Relaxed surfaces of SbRh5Ga5 (P3m1)

Miller indices refer to the conventional cell with roughly a = 4.3 Å, c = 10.6 Å. A slab's termination, or an adsorbate's site, needn't be the most stable one. Unless it was free, the lattice is the bulk crystal's, which may come from another functional.

A (0001) slab (5 Ga, 5 Rh and 1 Sb atoms), relaxed in r2SCAN+rVV10 with the first 4 atoms held:
11
Lattice="4.2239 0 0 -2.112 3.658 0 0 0 23.2719" pbc="T T F"
Rh 0 0 10.065
Ga 0 2.439 10.893
Rh 2.112 1.219 11.774
Ga 0 0 12.618
Sb 0 0 7.198
Rh 0 2.439 8.428
Ga 2.112 1.219 9.117
Rh 0 2.439 13.419
Ga 2.112 1.219 14.5
Rh 0 0 15.112
Ga 0 2.439 16.04
